Relaxed structures from a DFT study of a vacancy of Te beside a vacancy of Te in the same plane in free-standing monolayer 2H-MoTe2

They can include metastable forms and reference structures, such as a clean host or a free molecule. Learned potentials proposed many of the starting structures, and made any amorphous part.

A slab (Mo36Te70, charge -2, net moment 2 μB), relaxed in HSE06:
106
Lattice="21.0747 0 0 -10.5374 18.2512 0 0 0 20" pbc="T T F"
Te -1.821 5.113 8.027
Te 1.824 5.115 8.022
Te 0 2.024 8.119
Te 5.329 5.053 8.249
Te 3.485 2.042 8.273
Te 17.587 2.041 8.273
Te 15.746 5.053 8.251
Te 0 8.054 8.274
Te -3.532 8.166 8.256
Te 3.531 8.168 8.255
Te -8.759 17.221 8.288
Te 8.758 17.221 8.289
Te 7.028 2.015 8.37
Te 10.537 2.016 8.403
Te 14.045 2.015 8.371
Te 8.796 5.061 8.385
Te 12.278 5.061 8.385
Te 7.029 8.12 8.381
Te 10.537 8.115 8.404
Te 14.045 8.12 8.382
Te -5.271 11.175 8.397
Te -1.752 11.151 8.379
Te 1.75 11.152 8.378
Te 5.271 11.176 8.396
Te 8.78 11.164 8.41
Te 12.294 11.164 8.411
Te -7.016 14.199 8.403
Te -3.508 14.198 8.413
Te -0.001 14.195 8.414
Te 3.507 14.198 8.413
Te 7.016 14.2 8.402
Te 10.537 14.205 8.403
Te -5.271 17.243 8.39
Te -1.753 17.229 8.411
Te 1.752 17.229 8.411
Te 5.27 17.243 8.39
Mo 0.004 5.754 9.815
Mo -1.582 3.239 9.862
Mo 1.579 3.244 9.86
Mo 3.519 6.084 9.932
Mo 17.556 6.084 9.934
Mo 0 0.023 9.989
Mo 3.458 0.041 10.111
Mo 17.615 0.04 10.111
Mo 5.221 3.062 10.085
Mo 15.853 3.062 10.086
Mo 7.004 6.069 10.132
Mo 14.07 6.069 10.133
Mo -5.243 9.116 10.141
Mo -1.75 9.053 10.089
Mo 1.749 9.053 10.088
Mo 5.243 9.116 10.14
Mo 7.016 0.008 10.175
Mo 14.057 0.008 10.175
Mo 8.77 3.038 10.173
Mo 12.304 3.039 10.173
Mo 10.537 6.082 10.182
Mo 8.777 9.128 10.184
Mo 12.297 9.128 10.184
Mo 0 12.146 10.176
Mo -7.025 12.175 10.194
Mo -3.504 12.156 10.183
Mo 3.503 12.155 10.182
Mo 7.024 12.175 10.194
Mo 10.537 12.176 10.194
Mo -5.271 15.22 10.188
Mo -1.757 15.206 10.202
Mo 1.756 15.206 10.202
Mo 5.27 15.219 10.188
Mo -8.775 15.251 10.159
Mo 8.775 15.251 10.159
Mo -0.001 18.248 10.198
Te 3.248 2.206 11.745
Te 17.824 2.204 11.746
Te 0 7.736 11.714
Te 6.944 2.062 11.923
Te 14.128 2.061 11.924
Te -0.002 4 11.885
Te 5.142 5.07 11.855
Te 8.745 5.072 11.947
Te 12.328 5.071 11.947
Te 15.931 5.07 11.857
Te -3.447 7.993 11.864
Te 3.447 7.993 11.862
Te 6.986 8.088 11.931
Te 14.088 8.087 11.931
Te -1.74 11.052 11.926
Te 1.739 11.052 11.926
Te 10.537 14.245 11.945
Te -5.332 17.297 11.933
Te 5.33 17.296 11.933
Te -8.841 17.356 11.895
Te 8.841 17.357 11.894
Te 10.537 2.04 11.965
Te 10.537 8.108 11.969
Te -5.252 11.121 11.957
Te 5.252 11.121 11.956
Te 8.777 11.156 11.978
Te 12.297 11.156 11.978
Te -7.041 14.228 11.966
Te -3.52 14.185 11.975
Te -0.001 14.165 11.977
Te 3.519 14.185 11.975
Te 7.04 14.228 11.966
Te -1.775 17.248 11.976
Te 1.773 17.247 11.977

A slab (Mo36Te70, charge +2), relaxed in HSE06:
106
Lattice="21.0747 0 0 -10.5374 18.2512 0 0 0 20" pbc="T T F"
Te -1.884 5.137 7.97
Te -0.03 2.042 8.188
Te 1.72 5.081 8.197
Te 3.474 2.05 8.271
Te 17.635 2.048 8.265
Te 5.262 5.097 8.338
Te 15.766 5.109 8.282
Te 0.018 8.035 8.267
Te -3.567 8.124 8.283
Te 3.538 8.091 8.347
Te -8.808 17.226 8.335
Te 8.81 17.223 8.345
Te 7.005 2.046 8.414
Te 10.538 2.034 8.426
Te 14.073 2.04 8.391
Te 8.774 5.08 8.422
Te 12.272 5.079 8.407
Te 7.019 8.112 8.436
Te 10.523 8.119 8.437
Te 14.021 8.126 8.397
Te -1.755 11.128 8.387
Te 1.77 11.108 8.423
Te 5.277 11.148 8.437
Te -5.288 11.166 8.406
Te 8.778 11.154 8.449
Te 12.279 11.16 8.437
Te -7.038 14.195 8.421
Te -3.518 14.19 8.425
Te 0.009 14.181 8.428
Te 3.529 14.185 8.441
Te 7.033 14.189 8.437
Te 10.533 14.199 8.437
Te -5.294 17.244 8.414
Te -1.755 17.236 8.418
Te 1.773 17.236 8.428
Te 5.315 17.247 8.425
Mo -1.647 3.352 9.884
Mo -0.227 5.832 9.889
Mo 1.618 3.108 9.981
Mo -3.449 6.043 9.968
Mo 0.016 0.068 10.062
Mo 3.416 0.094 10.133
Mo 17.688 0.09 10.137
Mo 5.14 3.075 10.134
Mo 15.941 3.093 10.084
Mo 3.459 6.033 10.065
Mo -1.733 8.986 10.083
Mo 1.742 8.973 10.137
Mo 7.003 0.012 10.191
Mo 10.541 0.003 10.209
Mo 14.092 0.028 10.192
Mo 8.764 3.062 10.206
Mo 12.324 3.061 10.194
Mo 6.984 6.064 10.205
Mo 10.53 6.089 10.219
Mo 14.069 6.087 10.165
Mo 5.238 9.099 10.211
Mo 8.772 9.123 10.235
Mo 12.29 9.127 10.219
Mo 15.81 9.106 10.164
Mo -3.514 12.13 10.193
Mo -0.004 12.116 10.191
Mo 3.518 12.136 10.221
Mo 7.027 12.166 10.239
Mo 10.534 12.175 10.235
Mo 14.041 12.17 10.218
Mo -5.296 15.212 10.205
Mo -1.758 15.203 10.208
Mo 1.77 15.201 10.218
Mo 5.299 15.218 10.222
Mo 8.787 15.248 10.211
Mo -8.784 15.254 10.203
Te 17.858 2.254 11.814
Te -0.05 7.745 11.814
Te 6.933 2.065 11.945
Te 14.175 2.091 11.929
Te 3.288 2.154 11.878
Te 0.077 4.015 11.935
Te 5.142 5.058 11.941
Te 15.951 5.085 11.866
Te -3.453 7.978 11.863
Te 3.45 7.991 11.94
Te -1.749 11.014 11.929
Te -5.348 17.296 11.943
Te -8.835 17.351 11.94
Te 8.855 17.351 11.94
Te 10.55 2.042 11.983
Te 8.755 5.071 12.002
Te 12.33 5.076 11.985
Te 6.996 8.09 12.004
Te 10.538 8.108 12.019
Te 14.074 8.097 11.978
Te 1.735 11.028 11.95
Te -5.256 11.117 11.983
Te 5.255 11.127 12.017
Te 8.78 11.153 12.03
Te 12.297 11.154 12.018
Te -7.039 14.216 12.002
Te -3.519 14.175 11.982
Te 0 14.155 11.985
Te 3.525 14.187 12.005
Te 7.041 14.219 12.018
Te 10.541 14.23 12.003
Te -1.773 17.245 11.987
Te 1.79 17.256 11.986
Te 5.367 17.317 11.951

A slab (Mo36Te70, charge +2), relaxed in HSE06:
106
Lattice="21.0747 0 0 -10.5374 18.2512 0 0 0 20" pbc="T T F"
Te 1.88 5.149 7.97
Te 0.029 2.056 8.192
Te -1.728 5.09 8.187
Te 3.439 2.055 8.264
Te 17.599 2.054 8.269
Te 5.307 5.114 8.283
Te 15.81 5.103 8.334
Te -0.019 8.042 8.264
Te -3.54 8.097 8.345
Te 3.566 8.13 8.283
Te -8.812 17.23 8.347
Te 8.809 17.234 8.337
Te 7.003 2.044 8.387
Te 10.536 2.039 8.424
Te 14.068 2.05 8.412
Te 8.802 5.085 8.405
Te 12.3 5.086 8.42
Te 7.052 8.133 8.397
Te 10.551 8.125 8.436
Te 14.054 8.118 8.436
Te -1.771 11.112 8.425
Te 1.755 11.131 8.39
Te -5.278 11.154 8.437
Te 5.287 11.172 8.406
Te 8.795 11.167 8.437
Te 12.296 11.16 8.449
Te -7.034 14.195 8.438
Te -3.53 14.19 8.441
Te -0.01 14.185 8.427
Te 3.518 14.195 8.425
Te 7.038 14.201 8.421
Te 10.541 14.205 8.436
Te -1.773 17.24 8.427
Te 1.755 17.24 8.416
Te 5.294 17.249 8.412
Te -5.315 17.252 8.424
Mo 1.652 3.365 9.885
Mo 0.214 5.836 9.882
Mo -1.628 3.126 9.978
Mo 3.447 6.051 9.969
Mo -0.016 0.078 10.064
Mo 3.387 0.095 10.137
Mo 17.656 0.1 10.133
Mo 5.137 3.096 10.083
Mo 15.935 3.082 10.131
Mo -3.462 6.038 10.061
Mo -1.741 8.975 10.137
Mo 1.732 8.987 10.084
Mo 6.983 0.033 10.19
Mo 10.533 0.008 10.207
Mo 14.071 0.017 10.189
Mo 8.751 3.066 10.192
Mo 12.31 3.067 10.204
Mo 7.006 6.093 10.164
Mo 10.544 6.094 10.218
Mo 14.09 6.069 10.203
Mo -5.239 9.104 10.211
Mo 5.262 9.112 10.165
Mo 8.784 9.133 10.219
Mo 12.301 9.129 10.234
Mo -3.52 12.14 10.222
Mo 0.003 12.12 10.192
Mo 3.514 12.135 10.194
Mo -7.028 12.171 10.239
Mo 7.032 12.176 10.219
Mo 10.54 12.182 10.235
Mo -5.299 15.224 10.221
Mo -1.77 15.205 10.217
Mo 1.757 15.208 10.208
Mo 5.295 15.219 10.205
Mo -8.789 15.254 10.212
Mo 8.785 15.26 10.204
Te 3.22 2.26 11.814
Te 0.049 7.744 11.813
Te 6.902 2.096 11.928
Te 14.141 2.071 11.942
Te 17.784 2.163 11.876
Te -0.075 4.013 11.932
Te 5.125 5.089 11.864
Te 15.932 5.063 11.939
Te -3.451 7.993 11.939
Te 3.454 7.984 11.866
Te 1.749 11.018 11.929
Te -5.366 17.323 11.95
Te 5.347 17.303 11.943
Te -8.855 17.358 11.939
Te 8.834 17.358 11.939
Te 10.524 2.047 11.981
Te 8.745 5.081 11.983
Te 12.319 5.075 12.001
Te 7 8.102 11.978
Te 10.535 8.113 12.018
Te 14.077 8.095 12.003
Te -1.736 11.032 11.95
Te -5.256 11.131 12.017
Te 5.256 11.124 11.984
Te 8.777 11.159 12.018
Te 12.294 11.159 12.03
Te -7.041 14.225 12.017
Te -3.525 14.193 12.004
Te 0 14.161 11.986
Te 3.519 14.182 11.982
Te 7.039 14.222 12.002
Te 10.533 14.236 12.004
Te -1.79 17.261 11.984
Te 1.772 17.251 11.986

A slab (Mo36Te70, charge +1, net moment 1 μB), relaxed in HSE06:
106
Lattice="21.0747 0 0 -10.5374 18.2512 0 0 0 20" pbc="T T F"
Te -0.04 1.988 7.983
Te -1.811 5.058 7.984
Te 17.628 2.067 8.225
Te 1.707 5.04 8.194
Te 3.497 2.055 8.258
Te 15.826 5.104 8.31
Te -3.542 8.089 8.276
Te 0.015 8.084 8.257
Te -1.744 11.164 8.33
Te -8.815 17.223 8.277
Te -5.253 17.242 8.328
Te 8.821 17.238 8.31
Te 7.026 2.048 8.374
Te 10.554 2.051 8.41
Te 14.092 2.053 8.374
Te 5.22 5.089 8.397
Te 8.761 5.081 8.434
Te 12.29 5.079 8.406
Te 3.504 8.061 8.399
Te 7.007 8.101 8.434
Te 10.518 8.11 8.433
Te 14.03 8.11 8.373
Te 1.775 11.143 8.373
Te 5.268 11.131 8.435
Te 8.77 11.139 8.433
Te 12.276 11.143 8.403
Te -5.279 11.151 8.365
Te -7.032 14.189 8.366
Te -3.504 14.2 8.36
Te 0.026 14.208 8.383
Te 3.541 14.198 8.41
Te 7.032 14.188 8.405
Te 10.525 14.18 8.372
Te -1.732 17.253 8.383
Te 1.79 17.256 8.401
Te 5.311 17.262 8.375
Mo -1.559 3.156 9.803
Mo 1.524 2.96 9.888
Mo -0.184 5.925 9.887
Mo 3.461 0.025 10.047
Mo 0.026 0.186 9.974
Mo -3.341 6.015 9.974
Mo -1.761 9.066 10.047
Mo 7.014 0.012 10.146
Mo 17.672 0.087 10.082
Mo 5.214 3.047 10.129
Mo 15.935 3.092 10.082
Mo 3.361 5.995 10.143
Mo 1.73 9.076 10.129
Mo 15.816 9.094 10.13
Mo -3.502 12.154 10.136
Mo 0.008 12.151 10.146
Mo -5.273 15.226 10.136
Mo 12.271 15.233 10.13
Mo 10.56 0.018 10.183
Mo 14.109 0.036 10.169
Mo 8.767 3.039 10.196
Mo 12.343 3.054 10.185
Mo 6.974 6.075 10.215
Mo 10.541 6.085 10.216
Mo 14.087 6.094 10.158
Mo 5.238 9.086 10.216
Mo 8.761 9.114 10.229
Mo 12.303 9.12 10.199
Mo 3.501 12.158 10.196
Mo 7.027 12.17 10.216
Mo 10.538 12.179 10.199
Mo 14.043 12.164 10.166
Mo -1.755 15.211 10.158
Mo 1.783 15.219 10.183
Mo 5.305 15.244 10.185
Mo 8.808 15.238 10.158
Te 3.283 2.064 11.787
Te 17.937 2.244 11.762
Te 1.304 4.808 11.803
Te -0.085 7.893 11.787
Te -3.431 7.987 11.843
Te -8.848 17.371 11.841
Te 6.957 2.029 11.945
Te 14.193 2.085 11.923
Te 15.998 5.088 11.858
Te -5.245 11.125 11.927
Te -1.751 11.071 11.889
Te 1.723 11.093 11.946
Te -7.037 14.231 11.927
Te -3.523 14.189 11.928
Te 0.003 14.183 11.943
Te -1.765 17.246 11.943
Te -5.337 17.282 11.89
Te 5.39 17.334 11.922
Te 8.894 17.397 11.859
Te 10.564 2.043 11.971
Te 5.139 5.032 11.952
Te 8.758 5.06 11.992
Te 12.351 5.073 11.975
Te 3.415 8.018 11.95
Te 6.987 8.089 12.017
Te 10.547 8.11 12.004
Te 14.096 8.1 11.962
Te 5.247 11.139 11.991
Te 8.784 11.163 12.004
Te 12.307 11.161 11.979
Te 3.539 14.211 11.972
Te 7.057 14.243 11.976
Te 10.549 14.241 11.963
Te 1.805 17.265 11.959

A slab (Mo36Te70, charge +1, net moment 1 μB), relaxed in HSE06:
106
Lattice="21.0747 0 0 -10.5374 18.2512 0 0 0 20" pbc="T T F"
Te -0.052 1.983 8.023
Te -1.859 5.107 7.984
Te 1.708 5.037 8.248
Te 17.625 2.05 8.262
Te 3.468 2.059 8.277
Te 15.792 5.11 8.281
Te -3.556 8.13 8.284
Te 0.01 8.064 8.251
Te -8.771 17.206 8.272
Te 8.768 17.21 8.306
Te 10.54 2.042 8.428
Te 14.087 2.048 8.413
Te 6.996 2.056 8.424
Te 5.248 5.095 8.361
Te 8.772 5.078 8.436
Te 12.285 5.076 8.419
Te 3.527 8.079 8.355
Te 7.013 8.103 8.441
Te 10.524 8.111 8.433
Te 14.03 8.115 8.399
Te 1.763 11.116 8.414
Te 5.266 11.134 8.426
Te 8.773 11.142 8.436
Te 12.285 11.148 8.419
Te -5.283 11.164 8.388
Te -1.757 11.153 8.369
Te -7.028 14.189 8.396
Te -3.511 14.199 8.407
Te 0.007 14.195 8.409
Te 3.517 14.186 8.43
Te 7.014 14.173 8.406
Te 10.533 14.179 8.384
Te -5.267 17.246 8.374
Te -1.751 17.249 8.418
Te 1.765 17.245 8.425
Te 5.274 17.237 8.377
Mo -1.515 3.269 9.831
Mo 1.476 2.961 9.937
Mo -0.224 5.899 9.899
Mo 0.047 0.082 9.962
Mo -3.436 6.053 9.97
Mo 3.454 0.061 10.092
Mo 17.608 0.061 10.103
Mo 5.146 3.093 10.146
Mo 15.959 3.125 10.091
Mo 3.444 6.051 10.091
Mo -1.732 9.032 10.073
Mo 1.732 8.992 10.133
Mo 6.995 0.01 10.184
Mo 10.543 0.016 10.211
Mo 14.098 0.007 10.188
Mo 8.767 3.055 10.214
Mo 12.319 3.059 10.203
Mo 6.98 6.067 10.215
Mo 10.537 6.091 10.223
Mo 14.092 6.079 10.17
Mo -5.258 9.114 10.155
Mo 5.228 9.096 10.213
Mo 8.773 9.118 10.229
Mo 12.29 9.122 10.21
Mo -3.517 12.143 10.175
Mo -0.009 12.138 10.176
Mo 3.515 12.137 10.208
Mo 7.015 12.158 10.217
Mo 10.538 12.175 10.205
Mo 14.047 12.166 10.195
Mo -8.8 15.245 10.151
Mo -5.287 15.227 10.179
Mo -1.754 15.207 10.197
Mo 1.759 15.206 10.208
Mo 5.292 15.229 10.196
Mo 8.79 15.214 10.156
Te 3.229 2.126 11.831
Te 17.921 2.213 11.757
Te -0.059 7.811 11.813
Te 8.868 17.347 11.844
Te 6.927 2.059 11.946
Te 14.193 2.088 11.917
Te 0.101 4.13 11.908
Te 15.977 5.093 11.886
Te -3.442 8.001 11.856
Te -1.754 11.047 11.918
Te 1.728 11.048 11.937
Te -5.35 17.291 11.933
Te -8.843 17.362 11.885
Te 10.551 2.043 11.995
Te 5.141 5.063 11.954
Te 8.76 5.07 12.004
Te 12.341 5.077 11.987
Te 3.434 8.011 11.952
Te 6.995 8.096 12.004
Te 10.542 8.112 12.016
Te 14.083 8.101 11.968
Te -5.257 11.129 11.968
Te 5.252 11.132 12.005
Te 8.782 11.162 12.005
Te 12.298 11.16 11.995
Te -7.052 14.23 11.958
Te -3.527 14.187 11.963
Te -0.003 14.166 11.979
Te 3.526 14.193 11.983
Te 7.047 14.223 11.98
Te 10.541 14.236 11.965
Te -1.777 17.249 11.978
Te 1.788 17.255 11.983
Te 5.353 17.298 11.956

A slab (Mo36Te70), relaxed in HSE06:
106
Lattice="21.0747 0 0 -10.5374 18.2512 0 0 0 20" pbc="T T F"
Te -0.039 1.987 7.988
Te -1.811 5.057 7.988
Te 17.628 2.066 8.223
Te 1.708 5.042 8.201
Te 3.495 2.056 8.256
Te 15.823 5.103 8.306
Te -3.542 8.091 8.275
Te 0.015 8.082 8.256
Te -1.747 11.164 8.33
Te -8.814 17.222 8.275
Te -5.255 17.24 8.33
Te 8.818 17.235 8.306
Te 7.025 2.049 8.374
Te 10.552 2.048 8.41
Te 14.088 2.053 8.376
Te 5.223 5.087 8.399
Te 8.76 5.081 8.432
Te 12.289 5.081 8.403
Te 3.504 8.063 8.399
Te 7.008 8.102 8.433
Te 10.517 8.108 8.431
Te 14.026 8.111 8.374
Te -5.28 11.149 8.363
Te 1.774 11.144 8.374
Te 5.268 11.13 8.432
Te 8.768 11.138 8.431
Te 12.277 11.144 8.403
Te -7.034 14.188 8.363
Te -3.504 14.2 8.361
Te 0.024 14.207 8.38
Te 3.537 14.198 8.41
Te 7.032 14.186 8.403
Te 10.525 14.175 8.374
Te -1.734 17.253 8.38
Te 1.788 17.256 8.397
Te 5.31 17.258 8.376
Mo -1.562 3.154 9.806
Mo 1.527 2.959 9.891
Mo -0.186 5.927 9.891
Mo 3.46 0.031 10.045
Mo 0.022 0.178 9.969
Mo -3.347 6.015 9.969
Mo -1.756 9.065 10.045
Mo 7.013 0.013 10.144
Mo 17.672 0.089 10.078
Mo 5.209 3.043 10.127
Mo 15.938 3.092 10.078
Mo 3.366 5.999 10.143
Mo 1.727 9.073 10.126
Mo 15.816 9.093 10.127
Mo -3.507 12.154 10.134
Mo 0.005 12.151 10.144
Mo -5.278 15.221 10.134
Mo 12.27 15.234 10.127
Mo 10.558 0.011 10.179
Mo 14.106 0.033 10.166
Mo 8.768 3.042 10.193
Mo 12.338 3.059 10.183
Mo 6.976 6.077 10.213
Mo 10.539 6.082 10.213
Mo 14.089 6.092 10.154
Mo 5.238 9.086 10.213
Mo 8.764 9.116 10.227
Mo 12.296 9.12 10.196
Mo -7.026 12.167 10.164
Mo 3.506 12.156 10.193
Mo 7.024 12.17 10.213
Mo 10.534 12.173 10.196
Mo -1.751 15.213 10.155
Mo 1.776 15.222 10.179
Mo 5.306 15.239 10.182
Mo 8.807 15.239 10.154
Te 3.284 2.063 11.789
Te 17.934 2.243 11.762
Te 1.321 4.819 11.798
Te -0.084 7.896 11.789
Te -3.431 7.987 11.836
Te -8.848 17.371 11.836
Te 6.957 2.029 11.939
Te 14.19 2.085 11.915
Te 5.143 5.031 11.947
Te 15.996 5.087 11.854
Te 3.416 8.022 11.947
Te -5.245 11.123 11.924
Te -1.754 11.073 11.884
Te 1.723 11.094 11.939
Te -7.04 14.231 11.924
Te -3.522 14.19 11.921
Te 0.001 14.182 11.939
Te -1.767 17.245 11.939
Te -5.338 17.28 11.884
Te 5.388 17.33 11.915
Te 8.891 17.393 11.854
Te 10.562 2.039 11.964
Te 8.757 5.059 11.988
Te 12.35 5.075 11.971
Te 6.989 8.091 12.012
Te 10.545 8.108 12
Te 14.092 8.101 11.955
Te 5.247 11.138 11.988
Te 8.782 11.162 12
Te 12.308 11.162 11.973
Te 3.534 14.212 11.964
Te 7.058 14.242 11.971
Te 10.549 14.237 11.955
Te 1.803 17.264 11.956

A slab (Mo36Te70, charge -1, net moment 1 μB), relaxed in HSE06:
106
Lattice="21.0747 0 0 -10.5374 18.2512 0 0 0 20" pbc="T T F"
Te -0.019 1.958 7.997
Te -1.827 5.089 7.997
Te 1.726 5.052 8.146
Te 3.526 2.03 8.222
Te -3.548 8.145 8.223
Te 0.009 8.123 8.222
Te -8.771 17.19 8.224
Te 17.682 2.097 8.307
Te 15.783 5.084 8.284
Te -5.279 11.164 8.341
Te -1.744 11.186 8.314
Te -7.021 14.181 8.342
Te -3.493 14.207 8.342
Te -5.235 17.232 8.314
Te 8.783 17.211 8.284
Te 7.038 2.042 8.36
Te 10.556 2.045 8.409
Te 14.094 2.048 8.379
Te 5.215 5.081 8.39
Te 8.752 5.077 8.426
Te 12.277 5.074 8.399
Te 3.495 8.06 8.39
Te 6.999 8.097 8.424
Te 10.509 8.103 8.423
Te 14.021 8.112 8.36
Te 5.261 11.125 8.426
Te 8.759 11.133 8.423
Te 12.275 11.143 8.384
Te 1.775 11.158 8.36
Te 0.031 14.217 8.372
Te 3.537 14.203 8.409
Te 7.02 14.179 8.399
Te 10.523 14.17 8.36
Te -1.722 17.253 8.373
Te 1.795 17.26 8.401
Te 5.308 17.265 8.379
Mo 1.572 2.975 9.848
Mo -1.428 3.231 9.838
Mo -0.15 5.958 9.847
Mo 0.054 0.083 9.926
Mo -3.414 6.089 9.926
Mo 3.479 0.009 10.025
Mo -1.765 9.092 10.025
Mo 7.024 0.008 10.132
Mo 17.661 0.059 10.098
Mo 5.219 3.029 10.107
Mo 15.907 3.098 10.098
Mo 3.344 5.987 10.121
Mo 14.075 6.094 10.139
Mo -5.256 9.113 10.101
Mo 1.72 9.089 10.107
Mo -7.026 12.167 10.144
Mo -3.507 12.168 10.116
Mo 0.007 12.163 10.132
Mo -8.786 15.227 10.101
Mo -5.266 15.214 10.116
Mo -1.748 15.214 10.147
Mo 8.803 15.226 10.139
Mo 10.559 0.01 10.179
Mo 14.105 0.032 10.175
Mo 8.767 3.038 10.187
Mo 12.335 3.053 10.182
Mo 6.966 6.074 10.204
Mo 10.529 6.078 10.205
Mo 5.231 9.079 10.204
Mo 8.755 9.11 10.217
Mo 12.291 9.125 10.178
Mo 3.502 12.157 10.187
Mo 7.015 12.163 10.206
Mo 10.536 12.166 10.178
Mo 1.775 15.224 10.179
Mo 5.299 15.24 10.182
Te 17.96 2.257 11.726
Te 3.292 2.05 11.756
Te 1.27 4.789 11.787
Te 15.983 5.113 11.843
Te -0.092 7.91 11.756
Te -3.442 8.021 11.823
Te -8.825 17.344 11.824
Te 8.907 17.369 11.843
Te 6.957 2.024 11.929
Te 14.177 2.082 11.93
Te 5.124 5.02 11.925
Te 3.397 8.011 11.925
Te 14.093 8.11 11.928
Te -5.246 11.131 11.903
Te -1.756 11.088 11.867
Te 1.719 11.097 11.929
Te -7.034 14.226 11.903
Te -3.519 14.192 11.911
Te 0 14.184 11.934
Te 10.558 14.234 11.929
Te -1.766 17.243 11.934
Te -5.326 17.271 11.868
Te 5.379 17.321 11.93
Te 10.559 2.039 11.962
Te 8.747 5.057 11.979
Te 12.345 5.079 11.961
Te 6.98 8.086 12.003
Te 10.543 8.109 11.986
Te 5.24 11.13 11.98
Te 8.781 11.16 11.985
Te 12.309 11.162 11.956
Te 3.533 14.209 11.962
Te 7.058 14.235 11.961
Te 1.8 17.263 11.958

A slab (Mo36Te70, charge -2, net moment 2 μB), relaxed in HSE06:
106
Lattice="21.0747 0 0 -10.5374 18.2512 0 0 0 20" pbc="T T F"
Te -1.781 5.139 8.025
Te 1.846 5.128 8.014
Te -0.032 2.04 8.156
Te 17.583 2.039 8.275
Te 3.472 2.052 8.281
Te 5.339 5.06 8.252
Te 15.776 5.071 8.279
Te -3.529 8.148 8.287
Te 0.003 8.074 8.275
Te 3.534 8.18 8.253
Te -8.762 17.226 8.292
Te 8.749 17.219 8.294
Te 7.028 2.023 8.376
Te 10.54 2.024 8.412
Te 14.049 2.023 8.381
Te 8.804 5.068 8.392
Te 12.292 5.069 8.399
Te 7.033 8.123 8.388
Te 10.539 8.119 8.414
Te 14.045 8.123 8.39
Te -5.271 11.175 8.405
Te -1.755 11.159 8.378
Te 1.745 11.16 8.384
Te 5.269 11.18 8.403
Te 8.78 11.167 8.418
Te 12.294 11.165 8.421
Te -7.019 14.203 8.41
Te -3.511 14.204 8.419
Te -0.004 14.203 8.422
Te 3.504 14.203 8.417
Te 7.011 14.199 8.407
Te 10.534 14.209 8.414
Te -5.275 17.249 8.397
Te -1.755 17.238 8.416
Te 1.751 17.237 8.417
Te 5.267 17.244 8.398
Mo 0.048 5.775 9.817
Mo -1.649 3.279 9.888
Mo 1.566 3.27 9.861
Mo 3.527 6.095 9.928
Mo -0.008 0.01 9.996
Mo -3.467 6.046 9.957
Mo 3.452 0.05 10.117
Mo 17.61 0.044 10.12
Mo 5.215 3.069 10.088
Mo 15.866 3.062 10.096
Mo 7.01 6.073 10.139
Mo 14.084 6.078 10.148
Mo -1.755 9.073 10.096
Mo 1.755 9.063 10.09
Mo 5.244 9.118 10.144
Mo 7.015 0.016 10.18
Mo 10.536 0.003 10.204
Mo 14.055 0.014 10.183
Mo 8.77 3.047 10.18
Mo 12.31 3.046 10.184
Mo 10.544 6.086 10.192
Mo -5.254 9.117 10.151
Mo 8.777 9.132 10.193
Mo 12.299 9.128 10.196
Mo -7.024 12.179 10.202
Mo -3.502 12.16 10.189
Mo -0.008 12.152 10.18
Mo 3.498 12.163 10.188
Mo 7.023 12.178 10.201
Mo 10.536 12.177 10.202
Mo -5.275 15.225 10.194
Mo -1.76 15.215 10.208
Mo 1.755 15.213 10.208
Mo 5.267 15.22 10.195
Mo -8.775 15.259 10.166
Mo 8.765 15.251 10.166
Te 3.235 2.218 11.746
Te 0 7.751 11.711
Te 17.806 2.198 11.777
Te 6.94 2.07 11.928
Te 14.133 2.066 11.932
Te -0.02 4.023 11.894
Te 5.141 5.076 11.858
Te 15.954 5.066 11.87
Te -3.449 7.988 11.858
Te 3.446 7.998 11.865
Te 6.985 8.091 11.938
Te 14.088 8.093 11.949
Te -1.743 11.063 11.938
Te 1.735 11.058 11.929
Te 10.535 14.25 11.95
Te -5.335 17.305 11.937
Te 5.326 17.297 11.94
Te -8.842 17.363 11.905
Te 8.836 17.352 11.904
Te 10.537 2.046 11.971
Te 8.749 5.077 11.956
Te 12.338 5.077 11.958
Te 10.536 8.112 11.98
Te -5.251 11.127 11.964
Te 5.247 11.124 11.96
Te 8.775 11.16 11.986
Te 12.298 11.16 11.986
Te -7.043 14.233 11.973
Te -3.522 14.192 11.981
Te -0.004 14.172 11.981
Te 3.515 14.189 11.983
Te 7.035 14.228 11.975
Te -1.778 17.256 11.983
Te 1.771 17.253 11.984
